Relaxed structures from a DFT study of these cases:
- the reaction Zr* + PMe3(g) → Zr(PMe3)* at a top Zr atom (originally bonded to 6 F) on β-ZrF4(100)
- the reaction Zr(PMe3)* + 4 F* → Zr vacancy + ZrF4(PMe3)(g) at a top Zr atom (originally bonded to 6 F) on β-ZrF4(100)
- the reaction Zr* + 4 F* → Zr vacancy + ZrF4(g) at a top Zr atom (originally bonded to 6 F) on β-ZrF4(100)
- the reaction Zr* + 4 F* + PMe3(g) → Zr vacancy + ZrF4(PMe3)(g) at a top Zr atom (originally bonded to 6 F) on β-ZrF4(100)
- the etch reaction ZrF4(s) + PMe3(g) → ZrF4(PMe3)(g) of bulk ZrF4 (C2/c)
- a top Zr atom (originally bonded to 6 F) carrying 1 PMe3 on β-ZrF4(100)

They can include metastable forms and reference structures, such as a clean host or a free molecule. Learned potentials proposed many of the starting structures, and made any amorphous part.

A slab (C3F128H9PZr32), relaxed in r2SCAN+rVV10 with the first 54 atoms held:
173
Lattice="12.5928 0 0 3.1541 12.1914 0 0 0 32.5" pbc="T T F"
F 8.293 0.229 6.013
F 3.203 1.425 6
F 3.574 6.325 6.014
F 11.076 7.521 6
F 10.513 4.226 6.604
F 6.764 6.041 6.618
F 5.794 10.322 6.604
F 14.638 12.137 6.618
F 1.495 4.386 6.896
F 9.369 10.482 6.896
F 5.878 0.895 7.079
F 13.751 6.991 7.079
F 4.005 3.724 7.285
F 11.879 9.819 7.285
Zr 4.113 1.719 7.613
Zr 2.83 5.574 7.57
Zr 11.987 7.815 7.613
Zr 10.704 11.67 7.57
F 10.845 2.102 8.087
F 6.126 8.197 8.088
F 8.74 5.354 8.188
F 4.021 11.45 8.188
F 11.486 5.972 8.32
F 6.767 12.068 8.32
F 4.787 5.819 8.4
F 12.66 11.915 8.4
Zr 11.532 0.152 8.48
Zr 10.416 4.125 8.471
Zr 6.812 6.248 8.48
Zr 5.697 10.221 8.471
F 7.436 0.999 9.049
F 2.662 2.151 9
F 2.717 7.094 9.049
F 10.536 8.247 9.001
F 0.376 1.393 9.327
F 5.309 2.244 9.284
F 8.855 3.015 9.265
F 12.305 3.808 9.312
F 6.688 4.335 9.289
F 8.249 7.488 9.327
F 13.182 8.34 9.285
F 4.135 9.111 9.265
F 7.586 9.904 9.312
F 14.561 10.431 9.289
F 2.225 4.56 9.396
F 10.1 10.656 9.396
F 10.72 0.757 10.428
Zr 7.088 2.545 10.386
Zr 1.327 2.974 10.4
F 10.132 5.055 10.414
F 6.001 6.853 10.428
Zr 2.369 8.641 10.386
Zr 9.201 9.069 10.4
F 5.413 11.15 10.414
F 6.198 0.955 11.437
F 14.09 7.047 11.444
F 9.709 7.287 11.446
F 1.831 1.194 11.454
F 8.638 1.643 11.49
F 3.095 3.341 11.495
F 8.028 4.056 11.461
F 13.395 4.638 11.55
F 3.922 7.741 11.486
F 10.959 9.438 11.497
F 13.495 9.578 11.545
F 3.309 10.153 11.459
F 8.664 10.744 11.532
F 12.281 2.46 11.567
F 5.622 3.467 11.563
F 7.567 8.553 11.565
Zr 9.383 5.393 12.341
Zr 4.662 11.485 12.346
F 12.211 0.098 12.369
Zr 10.609 1.464 12.367
F 10.289 3.487 12.389
F 7.494 6.194 12.368
Zr 5.887 7.56 12.368
F 5.576 9.583 12.377
F 5.09 5.681 12.746
F 12.961 11.784 12.743
F 11.388 5.679 12.774
F 6.665 11.781 12.787
F 2.692 5.181 13.134
F 12.479 7.882 13.128
F 10.56 11.268 13.128
Zr 8.683 12.08 13.149
F 4.602 1.788 13.182
Zr 4.293 3.817 13.176
Zr 13.4 5.991 13.164
Zr 12.182 9.912 13.169
F 6.913 1.27 13.938
F 1.491 0.65 13.981
F 9.3 1.791 13.977
F 2.643 2.85 14.044
F 8.615 4.342 14.02
F 9.388 6.757 13.963
F 2.176 7.349 13.99
F 4.574 7.877 13.97
F 8.373 10.128 14.015
F 3.915 10.42 14.013
F 11.806 1.856 14.095
F 6.222 3.668 14.068
F 13.079 4.063 14.065
F 7.087 7.965 14.078
F 10.56 8.929 14.064
F 14.097 9.74 14.057
F 4.903 0.159 15.103
Zr 7.808 2.726 15.1
F 4.163 4.608 15.119
F 12.712 6.318 15.098
Zr 8.857 8.411 15.129
Zr 3.105 8.826 15.134
F 12.041 10.719 15.091
Zr 0.967 2.306 15.154
F 9.588 3.195 16.092
F 4.907 9.224 16.111
F 8.213 0.973 16.202
F 2.655 1.472 16.198
F 6.037 2.208 16.169
F 8.068 6.759 16.197
F 3.506 7.031 16.211
F 13.934 8.324 16.228
F 9.762 10.023 16.234
F 0.286 0.7 16.335
F 1.885 3.883 16.283
F 10.461 7.567 16.262
F 2.715 10.356 16.448
F 12.16 3.066 16.472
F 7.376 4.212 16.532
F 7.471 9.143 16.477
Zr 4.509 1.108 17.035
Zr 12.371 7.238 17.047
Zr 11.244 11.245 17.038
Zr 3.337 5.13 17.057
F 11.478 5.365 17.14
F 6.754 11.449 17.143
F 13.266 11.78 17.111
F 5.387 5.7 17.243
F 4.119 3.199 17.361
F 14.082 6.065 17.422
F 11.957 9.303 17.352
F 9.384 12.174 17.45
Zr 10.644 3.574 17.904
Zr 7.318 5.745 17.898
Zr 5.997 9.591 17.928
Zr 15.162 11.828 17.97
F 9.266 5.29 18.197
F 4.51 11.095 18.167
F 11.264 1.555 18.259
F 7.016 7.658 18.447
F 4.572 8.521 18.63
F 9.046 2.812 18.653
F 4.273 1.115 18.913
F 3.413 5.167 18.936
F 12.174 7.214 18.917
F 11.381 11.362 18.913
F 14.44 10.507 19.133
F 11.638 3.932 19.492
F 6.841 10.15 19.536
F 6.861 4.979 19.553
H 2.374 1.625 20.1
H 0.999 2.761 20.138
P 0.279 0.48 20.446
C 1.433 1.87 20.593
H 5.177 11.085 20.934
H 10.966 1.852 20.986
H 3.57 10.422 21.282
H 10.679 0.148 21.388
C 11.412 0.955 21.415
C 4.2 11.309 21.361
H 1.633 2.079 21.646
H 4.323 11.578 22.412
H 11.692 1.155 22.451

A slab (C3F128H9PZr32), relaxed in r2SCAN+rVV10 with the first 54 atoms held:
173
Lattice="12.5928 0 0 3.1541 12.1914 0 0 0 32.5" pbc="T T F"
F 8.293 0.229 6.013
F 3.203 1.425 6
F 3.574 6.325 6.014
F 11.076 7.521 6
F 10.513 4.226 6.604
F 6.764 6.041 6.618
F 5.794 10.322 6.604
F 14.638 12.137 6.618
F 1.495 4.386 6.896
F 9.369 10.482 6.896
F 5.878 0.895 7.079
F 13.751 6.991 7.079
F 4.005 3.724 7.285
F 11.879 9.819 7.285
Zr 4.113 1.719 7.613
Zr 2.83 5.574 7.57
Zr 11.987 7.815 7.613
Zr 10.704 11.67 7.57
F 10.845 2.102 8.087
F 6.126 8.197 8.088
F 8.74 5.354 8.188
F 4.021 11.45 8.188
F 11.486 5.972 8.32
F 6.767 12.068 8.32
F 4.787 5.819 8.4
F 12.66 11.915 8.4
Zr 11.532 0.152 8.48
Zr 10.416 4.125 8.471
Zr 6.812 6.248 8.48
Zr 5.697 10.221 8.471
F 7.436 0.999 9.049
F 2.662 2.151 9
F 2.717 7.094 9.049
F 10.536 8.247 9.001
F 0.376 1.393 9.327
F 5.309 2.244 9.284
F 8.855 3.015 9.265
F 12.305 3.808 9.312
F 6.688 4.335 9.289
F 8.249 7.488 9.327
F 13.182 8.34 9.285
F 4.135 9.111 9.265
F 7.586 9.904 9.312
F 14.561 10.431 9.289
F 2.225 4.56 9.396
F 10.1 10.656 9.396
F 10.72 0.757 10.428
Zr 7.088 2.545 10.386
Zr 1.327 2.974 10.4
F 10.132 5.055 10.414
F 6.001 6.853 10.428
Zr 2.369 8.641 10.386
Zr 9.201 9.069 10.4
F 5.413 11.15 10.414
F 6.196 0.954 11.436
F 14.091 7.047 11.445
F 9.71 7.287 11.446
F 1.83 1.194 11.454
F 8.637 1.643 11.49
F 3.096 3.34 11.493
F 8.028 4.056 11.461
F 3.923 7.741 11.486
F 10.958 9.44 11.5
F 13.494 9.579 11.543
F 3.309 10.153 11.46
F 8.665 10.744 11.532
F 12.28 2.46 11.567
F 5.623 3.466 11.564
F 13.395 4.637 11.55
F 7.568 8.553 11.565
Zr 9.383 5.393 12.34
Zr 4.661 11.484 12.347
F 12.21 0.097 12.369
Zr 10.609 1.464 12.367
F 10.289 3.487 12.388
F 7.495 6.194 12.368
Zr 5.887 7.56 12.368
F 5.577 9.582 12.375
F 5.09 5.681 12.746
F 12.96 11.784 12.743
F 11.387 5.679 12.774
F 6.666 11.781 12.788
F 2.692 5.182 13.13
F 12.479 7.883 13.127
F 10.559 11.268 13.136
Zr 8.684 12.081 13.149
F 4.6 1.789 13.185
Zr 4.292 3.817 13.176
Zr 13.4 5.991 13.165
Zr 12.183 9.912 13.17
F 6.914 1.278 13.928
F 1.491 0.651 13.98
F 9.302 1.793 13.978
F 2.64 2.852 14.042
F 8.616 4.343 14.02
F 9.388 6.757 13.963
F 2.175 7.345 13.994
F 4.574 7.877 13.97
F 8.371 10.125 14.013
F 3.919 10.419 14.014
F 11.808 1.857 14.093
F 6.219 3.673 14.07
F 13.08 4.066 14.068
F 7.086 7.963 14.08
F 10.562 8.928 14.066
F 14.101 9.737 14.052
F 4.912 0.157 15.103
Zr 7.807 2.727 15.098
F 4.158 4.609 15.119
F 12.707 6.322 15.097
Zr 8.857 8.412 15.128
Zr 3.105 8.825 15.135
F 12.047 10.714 15.092
Zr 0.967 2.305 15.154
F 9.582 3.192 16.098
F 4.905 9.221 16.116
F 8.208 0.969 16.194
F 2.66 1.47 16.192
F 6.037 2.208 16.167
F 8.068 6.758 16.198
F 3.505 7.03 16.214
F 13.935 8.326 16.229
F 9.763 10.028 16.232
F 0.287 0.702 16.335
F 1.883 3.878 16.287
F 10.458 7.57 16.266
F 2.715 10.361 16.441
F 12.154 3.068 16.466
F 7.371 4.213 16.533
F 7.473 9.142 16.478
Zr 4.51 1.107 17.035
Zr 12.37 7.239 17.047
Zr 11.245 11.246 17.038
Zr 3.335 5.128 17.059
F 11.476 5.368 17.142
F 6.756 11.447 17.137
F 13.264 11.791 17.109
F 5.383 5.699 17.248
F 4.122 3.199 17.361
F 14.079 6.064 17.418
F 11.957 9.304 17.353
F 9.384 12.176 17.457
Zr 10.648 3.572 17.906
Zr 7.316 5.745 17.897
Zr 5.998 9.594 17.929
Zr 15.161 11.824 17.97
F 9.264 5.281 18.198
F 4.511 11.104 18.162
F 11.281 1.556 18.267
F 7.011 7.659 18.446
F 4.571 8.535 18.642
F 9.057 2.8 18.661
F 4.261 1.114 18.911
F 3.406 5.165 18.938
F 12.176 7.216 18.917
F 11.381 11.361 18.913
F 14.432 10.485 19.108
F 11.646 3.933 19.49
F 6.845 10.159 19.534
F 6.86 4.978 19.553
H 2.362 1.574 20.136
H 0.994 2.719 20.171
P 0.256 0.442 20.461
C 1.42 1.823 20.624
H 5.136 11.028 20.944
H 10.963 1.837 21.005
H 3.522 10.377 21.282
H 10.637 0.133 21.369
C 11.386 0.924 21.422
C 4.159 11.258 21.37
H 1.614 2.026 21.68
H 4.283 11.518 22.423
H 11.656 1.098 22.465

A slab (C3F128H9PZr32), relaxed in r2SCAN+rVV10 with the first 54 atoms held:
173
Lattice="12.5928 0 0 3.1541 12.1914 0 0 0 32.5" pbc="T T F"
F 8.293 0.229 6.013
F 3.203 1.425 6
F 3.574 6.325 6.014
F 11.076 7.521 6
F 10.513 4.226 6.604
F 6.764 6.041 6.618
F 5.794 10.322 6.604
F 14.638 12.137 6.618
F 1.495 4.386 6.896
F 9.369 10.482 6.896
F 5.878 0.895 7.079
F 13.751 6.991 7.079
F 4.005 3.724 7.285
F 11.879 9.819 7.285
Zr 4.113 1.719 7.613
Zr 2.83 5.574 7.57
Zr 11.987 7.815 7.613
Zr 10.704 11.67 7.57
F 10.845 2.102 8.087
F 6.126 8.197 8.088
F 8.74 5.354 8.188
F 4.021 11.45 8.188
F 11.486 5.972 8.32
F 6.767 12.068 8.32
F 4.787 5.819 8.4
F 12.66 11.915 8.4
Zr 11.532 0.152 8.48
Zr 10.416 4.125 8.471
Zr 6.812 6.248 8.48
Zr 5.697 10.221 8.471
F 7.436 0.999 9.049
F 2.662 2.151 9
F 2.717 7.094 9.049
F 10.536 8.247 9.001
F 0.376 1.393 9.327
F 5.309 2.244 9.284
F 8.855 3.015 9.265
F 12.305 3.808 9.312
F 6.688 4.335 9.289
F 8.249 7.488 9.327
F 13.182 8.34 9.285
F 4.135 9.111 9.265
F 7.586 9.904 9.312
F 14.561 10.431 9.289
F 2.225 4.56 9.396
F 10.1 10.656 9.396
F 10.72 0.757 10.428
Zr 7.088 2.545 10.386
Zr 1.327 2.974 10.4
F 10.132 5.055 10.414
F 6.001 6.853 10.428
Zr 2.369 8.641 10.386
Zr 9.201 9.069 10.4
F 5.413 11.15 10.414
F 6.19 0.953 11.432
F 14.092 7.045 11.442
F 9.714 7.285 11.443
F 1.833 1.195 11.456
F 8.636 1.641 11.49
F 3.099 3.343 11.487
F 8.028 4.055 11.462
F 3.922 7.741 11.49
F 10.953 9.444 11.505
F 13.49 9.581 11.538
F 3.309 10.151 11.458
F 8.666 10.746 11.532
F 12.281 2.458 11.566
F 5.622 3.463 11.566
F 13.394 4.635 11.553
F 7.574 8.548 11.567
Zr 9.384 5.395 12.339
Zr 4.663 11.482 12.345
F 12.211 0.094 12.367
Zr 10.609 1.465 12.367
F 10.288 3.486 12.383
F 7.495 6.192 12.369
Zr 5.888 7.559 12.37
F 5.583 9.579 12.362
F 5.086 5.681 12.746
F 12.959 11.787 12.743
F 11.386 5.677 12.776
F 6.666 11.779 12.794
F 2.691 5.186 13.13
F 12.476 7.882 13.113
F 10.562 11.271 13.148
Zr 8.686 12.083 13.149
F 4.595 1.788 13.196
Zr 4.288 3.816 13.175
Zr 13.398 5.992 13.164
Zr 12.185 9.913 13.171
F 6.916 1.296 13.903
F 1.486 0.639 13.984
F 9.308 1.8 13.981
F 2.619 2.853 14.018
F 8.625 4.348 14.024
F 9.391 6.767 13.96
F 2.175 7.351 13.986
F 4.581 7.878 13.978
F 14.1 9.733 14.039
F 8.374 10.118 14.004
F 3.936 10.402 14.003
F 11.811 1.853 14.09
F 6.22 3.686 14.065
F 13.074 4.075 14.08
F 7.087 7.96 14.082
F 10.575 8.933 14.081
F 4.942 0.146 15.11
Zr 7.803 2.733 15.092
F 4.147 4.588 15.122
F 12.71 6.342 15.095
Zr 8.859 8.417 15.129
Zr 3.103 8.823 15.132
F 12.063 10.724 15.101
Zr 0.967 2.298 15.153
F 9.559 3.185 16.126
F 8.176 0.963 16.17
F 2.685 1.474 16.159
F 6.026 2.211 16.159
F 8.08 6.758 16.202
F 3.493 7.014 16.204
F 13.948 8.339 16.244
F 4.877 9.196 16.168
F 9.757 10.046 16.231
F 1.876 3.86 16.301
F 10.457 7.585 16.274
F 2.718 10.43 16.346
F 0.302 0.714 16.359
F 12.132 3.065 16.446
F 7.351 4.216 16.522
F 7.465 9.143 16.47
Zr 4.51 1.108 17.042
Zr 12.37 7.243 17.05
Zr 11.247 11.255 17.035
Zr 3.329 5.122 17.061
F 11.461 5.379 17.128
F 6.742 11.45 17.113
F 13.262 11.887 17.107
F 5.378 5.702 17.236
F 11.956 9.317 17.341
F 4.123 3.2 17.38
F 14.07 6.056 17.416
F 9.387 12.183 17.487
Zr 10.679 3.554 17.918
Zr 7.31 5.743 17.887
Zr 6.014 9.614 17.942
Zr 15.148 11.789 17.966
F 9.242 5.222 18.197
F 4.51 11.143 18.18
F 11.429 1.564 18.353
F 6.99 7.657 18.432
F 9.135 2.712 18.691
F 4.598 8.615 18.755
F 14.394 10.258 18.816
F 4.204 1.101 18.908
F 3.416 5.197 18.937
F 12.172 7.231 18.919
F 11.416 11.369 18.911
F 11.652 4.041 19.474
F 6.847 4.977 19.543
F 6.961 10.162 19.492
H 2.345 0.166 20.69
P 15.675 12.18 20.684
H 12.873 2.373 20.912
H 4.962 10.705 20.994
H 11.188 1.937 21.168
C 4.762 11.752 21.218
C 12.215 1.637 21.373
H 14.798 10.046 21.359
H 13.551 11.291 21.401
C 14.594 11.079 21.64
H 4.865 11.912 22.293
H 12.381 1.629 22.452
H 14.76 11.215 22.71

A slab (C3F128H9PZr32), relaxed in r2SCAN+rVV10 with the first 54 atoms held:
173
Lattice="12.5928 0 0 3.1541 12.1914 0 0 0 32.5" pbc="T T F"
F 8.293 0.229 6.013
F 3.203 1.425 6
F 3.574 6.325 6.014
F 11.076 7.521 6
F 10.513 4.226 6.604
F 6.764 6.041 6.618
F 5.794 10.322 6.604
F 14.638 12.137 6.618
F 1.495 4.386 6.896
F 9.369 10.482 6.896
F 5.878 0.895 7.079
F 13.751 6.991 7.079
F 4.005 3.724 7.285
F 11.879 9.819 7.285
Zr 4.113 1.719 7.613
Zr 2.83 5.574 7.57
Zr 11.987 7.815 7.613
Zr 10.704 11.67 7.57
F 10.845 2.102 8.087
F 6.126 8.197 8.088
F 8.74 5.354 8.188
F 4.021 11.45 8.188
F 11.486 5.972 8.32
F 6.767 12.068 8.32
F 4.787 5.819 8.4
F 12.66 11.915 8.4
Zr 11.532 0.152 8.48
Zr 10.416 4.125 8.471
Zr 6.812 6.248 8.48
Zr 5.697 10.221 8.471
F 7.436 0.999 9.049
F 2.662 2.151 9
F 2.717 7.094 9.049
F 10.536 8.247 9.001
F 0.376 1.393 9.327
F 5.309 2.244 9.284
F 8.855 3.015 9.265
F 12.305 3.808 9.312
F 6.688 4.335 9.289
F 8.249 7.488 9.327
F 13.182 8.34 9.285
F 4.135 9.111 9.265
F 7.586 9.904 9.312
F 14.561 10.431 9.289
F 2.225 4.56 9.396
F 10.1 10.656 9.396
F 10.72 0.757 10.428
Zr 7.088 2.545 10.386
Zr 1.327 2.974 10.4
F 10.132 5.055 10.414
F 6.001 6.853 10.428
Zr 2.369 8.641 10.386
Zr 9.201 9.069 10.4
F 5.413 11.15 10.414
F 6.168 0.957 11.436
F 12.214 2.455 11.425
F 3.142 3.301 11.414
F 8.011 4.078 11.441
F 14.137 7.03 11.427
F 9.723 7.295 11.447
F 1.787 1.187 11.509
F 8.624 1.646 11.504
F 3.936 7.766 11.498
F 10.94 9.469 11.528
F 13.51 9.608 11.537
F 3.31 10.185 11.456
F 8.671 10.754 11.528
F 5.628 3.437 11.593
F 13.381 4.576 11.622
F 7.561 8.56 11.561
F 10.246 3.489 12.343
Zr 9.384 5.397 12.328
Zr 10.623 1.48 12.361
F 7.511 6.214 12.362
Zr 5.889 7.549 12.374
F 5.573 9.579 12.41
Zr 4.66 11.474 12.376
F 12.202 0.112 12.472
F 12.951 11.785 12.739
F 11.38 5.639 12.787
F 5.127 5.662 12.768
F 6.671 11.771 12.831
F 2.731 5.233 12.986
F 12.48 7.883 12.957
Zr 4.242 3.802 13.15
Zr 13.387 6.001 13.172
Zr 12.199 9.909 13.18
F 10.562 11.247 13.209
Zr 8.702 12.081 13.15
F 4.57 1.778 13.289
F 6.978 1.331 13.845
F 12.003 2.232 13.835
F 2.412 2.882 13.796
F 9.408 1.803 14.023
F 8.595 4.347 13.996
F 9.396 6.774 13.97
F 4.548 7.835 13.982
F 8.409 10.049 13.952
F 3.886 10.356 14.03
F 1.478 0.545 14.094
F 6.171 3.685 14.112
F 2.145 7.253 14.11
F 7.064 7.954 14.093
F 14.093 9.637 14.076
F 10.672 8.889 14.176
F 13.215 4.356 14.366
F 12.472 6.605 15.019
F 5.148 0.037 15.134
Zr 7.813 2.74 15.078
F 4.012 4.534 15.09
Zr 8.864 8.413 15.134
F 12.132 10.755 15.123
Zr 0.977 2.267 15.186
Zr 3.116 8.761 15.16
F 11.988 0.637 15.638
F 3.083 1.565 15.722
F 9.545 3.243 16.107
F 4.904 9.205 16.147
F 8.269 0.957 16.187
F 6.099 2.178 16.169
F 8.006 6.764 16.177
F 9.788 10.084 16.202
F 3.54 6.998 16.261
F 13.995 8.322 16.334
F 12.081 3.086 16.393
F 1.927 3.666 16.439
F 10.342 7.612 16.421
F 7.341 4.222 16.516
F 7.505 9.18 16.493
F 2.726 10.347 16.47
Zr 4.544 1.1 17.016
Zr 12.336 7.248 17.007
Zr 11.262 11.261 17.027
F 6.659 11.478 17.043
F 1.15 1.246 17.118
Zr 3.307 5.065 17.067
F 11.424 5.398 17.105
F 14.012 5.958 17.188
F 5.351 5.646 17.252
F 11.967 9.305 17.33
F 13.324 11.73 17.33
F 4.205 3.202 17.427
Zr 15.376 12.101 17.523
F 9.418 12.189 17.512
Zr 10.666 3.587 17.903
Zr 7.286 5.747 17.874
Zr 6.017 9.632 17.934
F 9.217 5.239 18.197
F 4.458 11.132 18.198
F 11.47 1.628 18.335
F 6.949 7.674 18.411
F 9.125 2.697 18.635
F 4.568 8.641 18.725
F 4.141 1.068 18.86
F 3.297 5.252 18.937
F 12.331 7.2 18.9
F 11.33 11.248 18.926
F 11.588 4.061 19.491
F 6.912 10.212 19.495
F 6.839 5.027 19.556
H 13.039 9.629 19.691
H 14.668 8.913 19.764
P 14.733 11.294 20.106
C 13.993 9.643 20.215
H 9.529 0.339 20.369
H 4.258 10.401 20.829
C 10.446 0.238 20.949
H 10.915 1.218 21.032
H 4.166 12.14 21.141
C 3.608 11.204 21.175
H 13.827 9.371 21.259
H 13.361 12.055 21.946
H 3.308 11.003 22.205
